Relaxed point defects in CdZnTe2 (P-4m2)

Each is one defect in a periodic cell, named by the atoms that it adds and removes. Nearby atoms may have rearranged, and its site needn't be the most stable one. Unless it was free, the lattice is the bulk crystal's, which may come from another functional.

Sb in place of one Te atom (Cd12SbTe23Zn12, charge +2, atomic moments summing to 0.5 μB), relaxed in r2SCAN+rVV10:
48
Lattice="-4.4362 -8.8724 -6.3464 4.4362 -8.8724 6.3464 -8.8724 4.4362 6.3464" pbc="T T T"
Sb -4.413 -7.475 -4.327
Zn -2.206 -10.92 -3.083
Zn -6.687 -6.827 -3.121
Te -2.349 -4.496 -1.881
Te -2.355 -13.248 -1.79
Te -6.605 -4.525 -1.786
Te -6.807 -8.878 -1.467
Te -2.138 -8.813 -1.509
Cd -8.76 -4.47 0.002
Cd -4.453 -4.455 0.011
Cd -4.467 -8.845 0.058
Cd -9.038 -8.835 0.197
Te -4.414 -11.083 1.711
Te -0.02 -11.143 1.742
Te -8.77 -2.24 1.691
Te -4.394 -2.239 1.717
Te -8.903 -6.592 1.812
Te -4.459 -6.63 1.75
Te -0.041 -6.515 1.767
Te -0.051 -1.52 1.904
Zn -6.629 -11.085 3.119
Zn -10.939 -2.366 3.117
Zn -2.252 -11.132 3.203
Zn -6.649 -6.634 3.212
Zn -2.279 -6.634 3.215
Zn -6.585 -2.237 3.179
Zn -2.311 -2.107 3.321
Te -6.467 -13.323 4.528
Te 2.056 -8.881 4.506
Te -6.585 -8.902 4.617
Te -2.214 -8.887 4.606
Te -2.189 -4.396 4.621
Te -6.618 0.019 4.604
Te -6.657 -4.421 4.667
Cd -8.911 -8.447 5.968
Cd -8.954 -0.349 5.977
Cd -4.411 -4.407 6.317
Cd -4.387 -8.877 6.365
Cd -0.056 -8.907 6.371
Cd -0.041 -4.442 6.411
Cd -8.756 -4.374 6.509
Te 0.036 -6.693 8.048
Te -4.397 -6.635 8.02
Te -4.44 -2.251 8.101
Zn -6.601 -6.684 9.42
Zn -2.192 -6.678 9.445
Zn -6.65 -2.178 9.48
Cd -4.422 -4.441 12.119

Sb in place of one Te atom (Cd24SbTe47Zn24, charge -1), relaxed in r2SCAN+rVV10:
96
Lattice="0 8.8724 12.6928 8.8724 -13.3086 0 8.8724 13.3086 0" pbc="T T T"
Cd 4.434 -4.433 0.003
Cd 8.87 -4.433 0.006
Cd 13.308 -4.437 0.003
Cd 4.405 0.025 0
Cd 8.871 8.867 0.001
Cd 8.87 -13.222 0.057
Cd 8.874 -8.965 0.058
Sb 8.873 -11.094 1.718
Te 8.864 -6.64 1.698
Te 4.421 -2.209 1.717
Te 8.868 -2.203 1.72
Te 13.315 -2.212 1.718
Te 4.431 2.218 1.731
Te 8.868 2.219 1.718
Te 13.308 2.217 1.735
Te 4.418 6.647 1.714
Te 8.866 6.64 1.717
Te 13.312 6.646 1.712
Te 8.869 11.071 1.694
Zn 2.138 2.217 3.117
Zn 15.604 2.223 3.112
Zn 6.664 -6.663 3.176
Zn 11.062 -6.664 3.176
Zn 6.642 -2.212 3.172
Zn 11.093 -2.215 3.173
Zn 6.648 2.218 3.159
Zn 11.09 2.218 3.16
Zn 6.64 6.657 3.169
Zn 11.09 6.657 3.168
Zn 6.672 11.109 3.175
Zn 11.065 11.108 3.175
Te 6.65 -4.432 4.626
Te 11.09 -4.435 4.627
Te 2.236 0.004 4.639
Te 6.655 0.006 4.632
Te 11.09 0.004 4.631
Te 15.507 0.007 4.634
Te 2.23 4.434 4.632
Te 6.653 4.436 4.625
Te 11.089 4.436 4.624
Te 15.507 4.436 4.63
Te 6.648 8.875 4.624
Te 11.091 8.875 4.624
Cd 8.869 -8.875 6.309
Cd 8.87 -4.442 6.346
Cd 13.316 -0.011 6.348
Cd 4.427 4.444 6.338
Cd 8.871 4.445 6.341
Cd 13.313 4.444 6.341
Cd 4.434 8.875 6.345
Cd 8.87 8.883 6.339
Cd 13.307 8.876 6.345
Cd 8.869 13.305 6.313
Cd 4.43 -0.011 6.351
Cd 8.873 -0.01 6.352
Te 8.869 15.523 8.049
Te 8.869 -6.671 8.056
Te 8.872 -2.228 8.072
Te 4.43 2.224 8.054
Te 8.871 2.226 8.059
Te 13.308 2.222 8.053
Te 4.437 6.654 8.061
Te 8.865 6.663 8.065
Te 13.295 6.657 8.063
Te 4.423 11.083 8.071
Te 8.867 11.098 8.065
Te 13.316 11.084 8.075
Zn 6.657 -2.225 9.547
Zn 11.086 -2.225 9.547
Zn 6.647 2.219 9.515
Zn 11.094 2.217 9.517
Zn 2.214 6.656 9.516
Zn 6.645 6.668 9.522
Zn 11.085 6.667 9.522
Zn 15.522 6.653 9.514
Zn 6.645 11.092 9.519
Zn 11.089 11.093 9.517
Zn 6.654 15.521 9.513
Zn 11.083 15.522 9.512
Te 6.67 0.016 10.967
Te 11.072 0.014 10.971
Te 2.217 4.431 10.969
Te 6.654 4.444 10.969
Te 11.086 4.443 10.97
Te 15.525 4.43 10.969
Te 15.542 8.848 10.972
Te 2.2 8.851 10.974
Te 6.644 8.88 10.985
Te 11.091 8.88 10.982
Te 6.645 13.308 10.978
Te 11.095 13.309 10.977
Cd 8.869 8.881 12.69
Cd 13.333 8.892 12.69
Cd 4.407 13.285 12.69
Cd 8.871 13.301 12.686
Cd 13.335 13.284 12.687

Sb in place of one Te atom (Cd24SbTe47Zn24, charge +1), relaxed in r2SCAN+rVV10:
96
Lattice="0 8.8724 12.6928 8.8724 -13.3086 0 8.8724 13.3086 0" pbc="T T T"
Cd 8.873 -4.52 0.031
Cd 4.433 -4.43 0.009
Cd 13.306 -4.438 0.011
Cd 4.432 0.02 0.022
Cd 8.865 -0.02 0.017
Cd 13.298 0.014 0.016
Cd 4.438 4.418 0.023
Cd 13.295 4.428 0.009
Cd 8.867 4.451 0.008
Cd 8.87 8.954 0.022
Te 8.87 -6.799 1.715
Te 8.873 -2.272 1.726
Te 4.433 -2.209 1.723
Te 13.308 -2.214 1.721
Te 4.446 2.218 1.748
Te 8.868 2.218 1.722
Te 13.302 2.221 1.738
Te 4.43 6.647 1.723
Te 8.867 6.7 1.717
Te 13.309 6.65 1.719
Te 8.87 11.229 1.706
Sb 8.877 -11.09 1.805
Zn 6.649 -6.695 3.182
Zn 11.09 -6.698 3.181
Zn 6.65 -2.224 3.181
Zn 11.093 -2.229 3.18
Zn 2.205 2.231 3.152
Zn 6.663 2.223 3.186
Zn 11.083 2.217 3.171
Zn 15.545 2.227 3.15
Zn 6.651 6.666 3.172
Zn 11.086 6.661 3.17
Zn 6.654 11.131 3.17
Zn 11.087 11.128 3.174
Te 6.662 -4.459 4.616
Te 11.08 -4.462 4.616
Te 6.662 -0.002 4.638
Te 11.09 -0.003 4.63
Te 6.663 4.448 4.637
Te 11.081 4.438 4.628
Te 6.666 8.896 4.611
Te 11.07 8.889 4.611
Te 2.232 0.015 4.655
Te 15.507 0.015 4.655
Te 2.24 4.43 4.671
Te 15.502 4.422 4.665
Cd 8.871 -4.447 6.343
Cd 4.44 8.867 6.33
Cd 8.868 8.875 6.348
Cd 13.299 8.857 6.328
Cd 8.866 13.313 6.34
Cd 8.87 17.74 6.344
Cd 4.447 0.007 6.36
Cd 8.879 -0.003 6.35
Cd 13.3 0.004 6.356
Cd 4.454 4.446 6.364
Cd 8.875 4.441 6.355
Cd 13.284 4.432 6.359
Te 13.283 11.072 8.048
Te 8.867 -6.657 8.076
Te 8.869 -2.227 8.069
Te 4.433 2.226 8.082
Te 8.874 2.213 8.074
Te 13.306 2.222 8.082
Te 13.289 6.647 8.077
Te 4.449 6.665 8.081
Te 8.868 6.654 8.078
Te 4.446 11.081 8.052
Te 8.859 11.092 8.068
Te 8.861 15.528 8.069
Zn 6.628 -2.228 9.493
Zn 11.104 -2.219 9.498
Zn 6.654 2.228 9.518
Zn 11.09 2.218 9.524
Zn 11.078 6.645 9.542
Zn 15.515 6.638 9.516
Zn 2.218 6.653 9.521
Zn 6.658 6.652 9.547
Zn 6.649 11.088 9.529
Zn 11.074 11.089 9.524
Zn 6.653 15.526 9.535
Zn 11.075 15.535 9.526
Te 6.636 -0.012 10.962
Te 11.104 -0.012 10.972
Te 2.212 4.448 10.991
Te 6.663 4.424 11
Te 11.083 4.418 10.998
Te 15.526 4.443 10.995
Te 2.232 8.884 10.969
Te 6.648 8.875 10.996
Te 11.079 8.869 10.989
Te 15.505 8.87 10.965
Te 6.645 13.306 10.99
Te 11.081 13.311 10.979
Cd 8.859 -4.265 12.619
Cd 8.864 -0.155 12.618

Sb in place of one Te atom (Cd24SbTe47Zn24, atomic moments summing to 0.6 μB), relaxed in r2SCAN+rVV10:
96
Lattice="0 8.8724 12.6928 8.8724 -13.3086 0 8.8724 13.3086 0" pbc="T T T"
Cd 8.874 -4.484 0.017
Cd 4.435 -4.432 0.007
Cd 13.309 -4.435 0.007
Cd 4.431 0.023 0.014
Cd 8.869 -0.007 0.008
Cd 13.309 0.017 0.009
Cd 4.434 4.417 0.011
Cd 8.872 4.445 0.001
Cd 13.31 4.42 0.006
Cd 8.873 8.924 0.014
Te 8.872 -6.744 1.706
Te 4.434 -2.209 1.72
Te 8.874 -2.246 1.721
Te 13.312 -2.211 1.72
Te 4.438 2.22 1.742
Te 8.871 2.221 1.717
Te 13.303 2.219 1.735
Te 4.429 6.649 1.716
Te 13.313 6.649 1.716
Te 8.87 6.681 1.717
Te 8.871 11.183 1.702
Sb 8.874 -11.089 1.785
Zn 15.56 2.219 3.146
Zn 6.658 -6.682 3.181
Zn 11.085 -6.68 3.18
Zn 6.652 -2.22 3.178
Zn 11.095 -2.222 3.178
Zn 2.181 2.226 3.155
Zn 6.66 2.221 3.172
Zn 11.086 2.218 3.168
Zn 6.649 6.662 3.171
Zn 11.092 6.661 3.17
Zn 6.661 11.119 3.176
Zn 11.086 11.119 3.175
Te 6.659 -4.449 4.621
Te 11.085 -4.449 4.621
Te 2.232 0.009 4.65
Te 6.66 0.002 4.633
Te 11.089 0.001 4.631
Te 15.511 0.01 4.648
Te 6.66 4.442 4.63
Te 11.086 4.439 4.627
Te 15.51 4.426 4.649
Te 6.662 8.885 4.618
Te 11.082 8.884 4.617
Te 2.234 4.436 4.657
Cd 8.87 -8.874 6.333
Cd 8.872 -4.443 6.345
Cd 8.874 4.444 6.348
Cd 4.439 8.871 6.336
Cd 8.872 8.88 6.346
Cd 13.305 8.867 6.337
Cd 8.87 13.312 6.333
Cd 4.442 0 6.356
Cd 8.875 -0.004 6.352
Cd 13.305 -0.002 6.355
Cd 4.446 4.444 6.355
Cd 13.299 4.439 6.352
Te 8.87 -6.66 8.068
Te 8.87 -2.226 8.07
Te 4.435 2.224 8.07
Te 8.873 2.221 8.065
Te 13.309 2.223 8.069
Te 4.444 6.662 8.071
Te 8.869 6.661 8.069
Te 13.295 6.654 8.072
Te 4.439 11.082 8.06
Te 8.867 11.097 8.064
Te 13.299 11.08 8.059
Te 8.868 15.529 8.06
Zn 6.641 -2.221 9.515
Zn 11.098 -2.219 9.515
Zn 6.654 2.226 9.517
Zn 11.091 2.224 9.518
Zn 15.521 6.647 9.516
Zn 2.218 6.654 9.518
Zn 6.657 6.66 9.532
Zn 11.081 6.657 9.532
Zn 6.653 11.092 9.523
Zn 11.083 11.093 9.521
Zn 6.658 15.528 9.523
Zn 11.082 15.531 9.519
Te 6.647 0.001 10.964
Te 11.101 0.001 10.966
Te 2.216 4.442 10.981
Te 6.659 4.435 10.986
Te 11.087 4.433 10.985
Te 15.528 4.439 10.984
Te 2.228 8.874 10.97
Te 6.651 8.879 10.987
Te 11.085 8.877 10.984
Te 15.515 8.866 10.966
Te 6.65 13.311 10.979
Te 11.09 13.312 10.976
Cd 8.866 -4.305 12.65
Cd 8.874 -0.127 12.651
